Relaxed crystal structures

Ga2SiSe (Pna21), relaxed in r2SCAN:
{"group": "Pna2_1", "cell": {"a": 6.979, "b": 8.007, "c": 6.631}, "sites": [["Si", "4a", 0.0896, 0.1236, 0], ["Se", "4a", 0.0822, 0.6267, 0.0013], ["Ga", "4a", 0.0759, 0.1105, 0.3605], ["Ga", "4a", 0.0875, 0.6393, 0.3884]]}
